Relaxed structures from a DFT study of atomic H adsorbed on Si(111), with one OH on each top Si atom

They can include metastable forms and reference structures, such as a clean host or a free molecule. Learned potentials proposed many of the starting structures, and made any amorphous part.

A slab (H19O9Si54, net moment 1 μB), relaxed in r2SCAN+rVV10 with the first 27 atoms held:
82
Lattice="11.531 0 0 -5.7655 9.9862 0 0 0 28" pbc="T T F"
H 1.922 1.11 5
H 5.765 1.11 5
H 9.609 1.11 5
H 0 4.439 5
H 3.844 4.439 5
H 7.687 4.439 5
H -1.922 7.768 5
H 1.922 7.768 5
H 5.765 7.768 5
Si 1.922 1.11 6.495
Si 5.766 1.11 6.495
Si 9.609 1.11 6.495
Si 0 4.438 6.495
Si 3.844 4.438 6.495
Si 7.687 4.438 6.495
Si -1.922 7.767 6.495
Si 1.922 7.767 6.495
Si 5.766 7.767 6.495
Si 0 0 7.28
Si 3.844 0 7.28
Si 7.687 0 7.28
Si -1.922 3.329 7.28
Si 1.922 3.329 7.28
Si 5.766 3.329 7.28
Si -3.844 6.657 7.28
Si 0 6.657 7.28
Si 3.844 6.657 7.28
Si 3.844 0.021 9.635
Si 7.698 0.005 9.631
Si 1.927 3.325 9.623
Si 5.765 3.327 9.642
Si 9.606 3.319 9.628
Si 7.672 6.647 9.641
Si -0.009 6.665 9.602
Si 3.851 6.663 9.627
Si -5.763 9.981 9.63
Si 0.005 2.216 10.403
Si 7.687 2.219 10.441
Si -1.914 5.543 10.387
Si 1.918 5.554 10.357
Si -3.833 8.873 10.404
Si 0.004 8.876 10.38
Si 3.849 8.875 10.434
Si 3.843 2.24 10.463
Si 5.746 5.535 10.462
Si -1.835 5.514 12.728
Si 1.919 5.542 12.668
Si 0.04 8.811 12.713
Si 0.011 2.17 12.753
Si 3.845 2.196 12.833
Si 7.678 2.193 12.806
Si 5.775 5.525 12.834
Si -3.807 8.834 12.75
Si 3.872 8.848 12.798
Si 5.762 1.003 13.541
Si 0.086 4.379 13.519
Si 7.771 4.444 13.503
Si -1.875 7.717 13.518
Si 1.951 7.701 13.531
Si 1.919 1.051 13.554
Si 9.615 1.082 13.556
Si 5.809 7.749 13.579
Si 4.338 4.129 14.099
H 3.183 4.786 14.777
O 5.718 0.786 15.192
O 1.831 0.913 15.218
O 9.642 0.993 15.223
O 0.125 4.3 15.186
O 7.819 4.455 15.197
O -1.881 7.581 15.183
O 1.836 7.555 15.185
O 5.867 7.697 15.239
O 5.252 3.523 15.37
H 6.114 3.947 15.543
H 5.544 1.639 15.63
H 0.319 5.134 15.629
H 8.119 5.29 15.578
H 1.575 1.714 15.686
H 9.561 1.833 15.686
H -1.776 8.41 15.664
H 1.77 8.384 15.673
H 5.962 8.55 15.677

A slab (H19O9Si54, net moment 1 μB), relaxed in r2SCAN+rVV10 with the first 27 atoms held:
82
Lattice="11.531 0 0 -5.7655 9.9862 0 0 0 28" pbc="T T F"
H 1.922 1.11 5
H 5.765 1.11 5
H 9.609 1.11 5
H 0 4.439 5
H 3.844 4.439 5
H 7.687 4.439 5
H -1.922 7.768 5
H 1.922 7.768 5
H 5.765 7.768 5
Si 1.922 1.11 6.495
Si 5.766 1.11 6.495
Si 9.609 1.11 6.495
Si 0 4.438 6.495
Si 3.844 4.438 6.495
Si 7.687 4.438 6.495
Si -1.922 7.767 6.495
Si 1.922 7.767 6.495
Si 5.766 7.767 6.495
Si 0 0 7.28
Si 3.844 0 7.28
Si 7.687 0 7.28
Si -1.922 3.329 7.28
Si 1.922 3.329 7.28
Si 5.766 3.329 7.28
Si -3.844 6.657 7.28
Si 0 6.657 7.28
Si 3.844 6.657 7.28
Si 7.685 0.01 9.642
Si 1.918 3.315 9.613
Si 5.773 3.325 9.632
Si 9.608 3.323 9.629
Si -0.006 6.683 9.617
Si 3.858 6.664 9.62
Si 7.684 6.653 9.636
Si -1.915 9.982 9.639
Si 5.762 9.982 9.634
Si 1.919 5.549 10.31
Si 0.002 2.22 10.412
Si 3.841 2.226 10.4
Si -1.905 5.546 10.386
Si 5.759 5.537 10.429
Si -3.844 8.874 10.415
Si 3.835 8.872 10.423
Si 7.691 2.228 10.455
Si 0.012 8.883 10.459
H 1.905 5.538 11.863
Si 3.819 2.204 12.74
Si -1.891 5.545 12.72
Si 0.026 2.207 12.758
Si 7.694 2.213 12.827
Si 5.722 5.519 12.787
Si -3.847 8.84 12.766
Si 0.021 8.844 12.829
Si 3.827 8.817 12.773
Si 1.928 1.063 13.536
Si 9.639 1.065 13.53
Si 7.707 4.468 13.527
Si -1.924 7.735 13.548
Si 5.762 7.73 13.549
Si 5.739 1.103 13.561
Si -0.173 4.321 13.798
Si 3.924 4.318 13.781
Si 1.881 5.506 13.945
Si 1.937 7.872 13.851
O 1.945 0.948 15.202
O 9.687 0.939 15.198
O 5.644 1.094 15.221
O 7.849 4.559 15.205
O -1.975 7.547 15.204
O 5.777 7.576 15.213
O 4.443 3.833 15.316
O -0.793 3.895 15.298
O 2.015 8.387 15.425
H -1.656 4.287 15.509
H 9.972 1.757 15.63
H 5.375 1.955 15.575
H 7.726 5.454 15.551
H 2.304 9.296 15.582
H 2.148 1.754 15.687
H -1.827 8.343 15.726
H 5.687 8.396 15.711
H 4.651 4.551 15.924

A slab (H19O9Si54, net moment 1 μB), relaxed in r2SCAN+rVV10 with the first 27 atoms held:
82
Lattice="11.531 0 0 -5.7655 9.9862 0 0 0 28" pbc="T T F"
H 1.922 1.11 5
H 5.765 1.11 5
H 9.609 1.11 5
H 0 4.439 5
H 3.844 4.439 5
H 7.687 4.439 5
H -1.922 7.768 5
H 1.922 7.768 5
H 5.765 7.768 5
Si 1.922 1.11 6.495
Si 5.766 1.11 6.495
Si 9.609 1.11 6.495
Si 0 4.438 6.495
Si 3.844 4.438 6.495
Si 7.687 4.438 6.495
Si -1.922 7.767 6.495
Si 1.922 7.767 6.495
Si 5.766 7.767 6.495
Si 0 0 7.28
Si 3.844 0 7.28
Si 7.687 0 7.28
Si -1.922 3.329 7.28
Si 1.922 3.329 7.28
Si 5.766 3.329 7.28
Si -3.844 6.657 7.28
Si 0 6.657 7.28
Si 3.844 6.657 7.28
Si 7.688 0.002 9.628
Si -1.918 3.336 9.63
Si 1.925 3.337 9.624
Si 5.765 3.335 9.63
Si 7.689 6.641 9.631
Si 0.005 6.653 9.637
Si 3.84 6.654 9.637
Si -1.916 9.985 9.615
Si 5.76 9.983 9.615
Si 0.005 2.215 10.398
Si 3.841 2.215 10.403
Si 7.689 2.224 10.417
Si -3.844 8.873 10.374
Si 0 8.877 10.421
Si 3.842 8.877 10.427
Si 1.923 5.547 10.46
Si 5.76 5.55 10.453
Si -1.915 5.55 10.456
Si 0.026 2.209 12.73
Si 3.83 2.207 12.738
Si -3.843 8.86 12.699
Si 7.692 2.208 12.764
Si -1.912 5.537 12.822
Si 1.923 5.524 12.822
Si 5.756 5.534 12.817
Si -0.002 8.868 12.77
Si 3.846 8.868 12.778
Si 5.753 1.101 13.548
Si 1.926 1.053 13.555
Si 9.637 1.107 13.55
Si -0.007 4.395 13.622
Si 3.852 4.394 13.622
Si 7.688 4.41 13.587
Si -1.942 7.772 13.568
Si 1.918 7.755 13.589
Si 5.787 7.768 13.568
O 1.921 0.895 15.185
O 5.74 0.999 15.202
O 9.661 1.026 15.203
O 7.678 4.23 15.231
O -0.084 4.269 15.245
O 3.922 4.287 15.248
O 1.907 7.715 15.234
O -2.036 7.767 15.216
O 5.878 7.75 15.216
H 1.912 1.828 15.636
H 0.748 3.813 15.642
H 3.098 3.839 15.647
H -2.219 8.614 15.64
H 5.635 1.825 15.688
H 9.796 1.856 15.676
H 1.811 8.546 15.71
H 5.99 8.603 15.653
H 7.654 5.028 15.771
H 1.904 3.137 15.954

A slab (H19O9Si54, net moment 1 μB), relaxed in r2SCAN+rVV10 with the first 27 atoms held:
82
Lattice="11.531 0 0 -5.7655 9.9862 0 0 0 28" pbc="T T F"
H 1.922 1.11 5
H 5.765 1.11 5
H 9.609 1.11 5
H 0 4.439 5
H 3.844 4.439 5
H 7.687 4.439 5
H -1.922 7.768 5
H 1.922 7.768 5
H 5.765 7.768 5
Si 1.922 1.11 6.495
Si 5.766 1.11 6.495
Si 9.609 1.11 6.495
Si 0 4.438 6.495
Si 3.844 4.438 6.495
Si 7.687 4.438 6.495
Si -1.922 7.767 6.495
Si 1.922 7.767 6.495
Si 5.766 7.767 6.495
Si 0 0 7.28
Si 3.844 0 7.28
Si 7.687 0 7.28
Si -1.922 3.329 7.28
Si 1.922 3.329 7.28
Si 5.766 3.329 7.28
Si -3.844 6.657 7.28
Si 0 6.657 7.28
Si 3.844 6.657 7.28
Si 3.845 0.011 9.615
Si 7.694 0.001 9.626
Si 11.525 0.001 9.625
Si -1.922 3.332 9.626
Si 1.933 3.335 9.638
Si 5.756 3.335 9.638
Si 7.686 6.65 9.625
Si 0.003 6.65 9.625
Si 3.844 6.658 9.641
Si 0.005 2.222 10.398
Si 3.845 2.212 10.445
Si 7.684 2.222 10.398
Si -1.921 5.549 10.417
Si 1.921 5.553 10.441
Si 5.768 5.553 10.442
Si -3.838 8.876 10.37
Si -0.004 8.876 10.373
Si 3.845 8.877 10.435
Si 0.003 2.195 12.744
Si 7.687 2.195 12.745
Si -3.826 8.856 12.705
Si -0.016 8.856 12.71
Si 3.844 2.209 12.818
Si -1.921 5.519 12.775
Si 1.926 5.533 12.809
Si 5.764 5.533 12.811
Si 3.845 8.863 12.802
Si 1.91 1.062 13.528
Si 5.78 1.063 13.53
Si 9.611 1.104 13.545
Si 0.002 4.396 13.549
Si 3.845 4.431 13.548
Si 7.689 4.396 13.549
Si -1.922 7.741 13.52
Si 1.89 7.768 13.535
Si 5.802 7.769 13.534
O 1.825 0.847 15.191
O 5.861 0.852 15.193
O 9.61 1.069 15.213
O -0.017 4.223 15.214
O 7.71 4.223 15.214
O -1.925 7.669 15.189
O 1.771 7.761 15.212
O 5.929 7.771 15.211
H 9.613 1.936 15.635
H -1.919 8.521 15.638
H 1.533 8.614 15.598
H 6.188 8.62 15.59
H 1.629 1.64 15.701
H 6.059 1.646 15.701
H -0.004 5.044 15.717
H 7.708 5.046 15.716
H 3.096 6.592 15.95
O 3.858 5.998 16.033
H 4.618 6.595 15.954
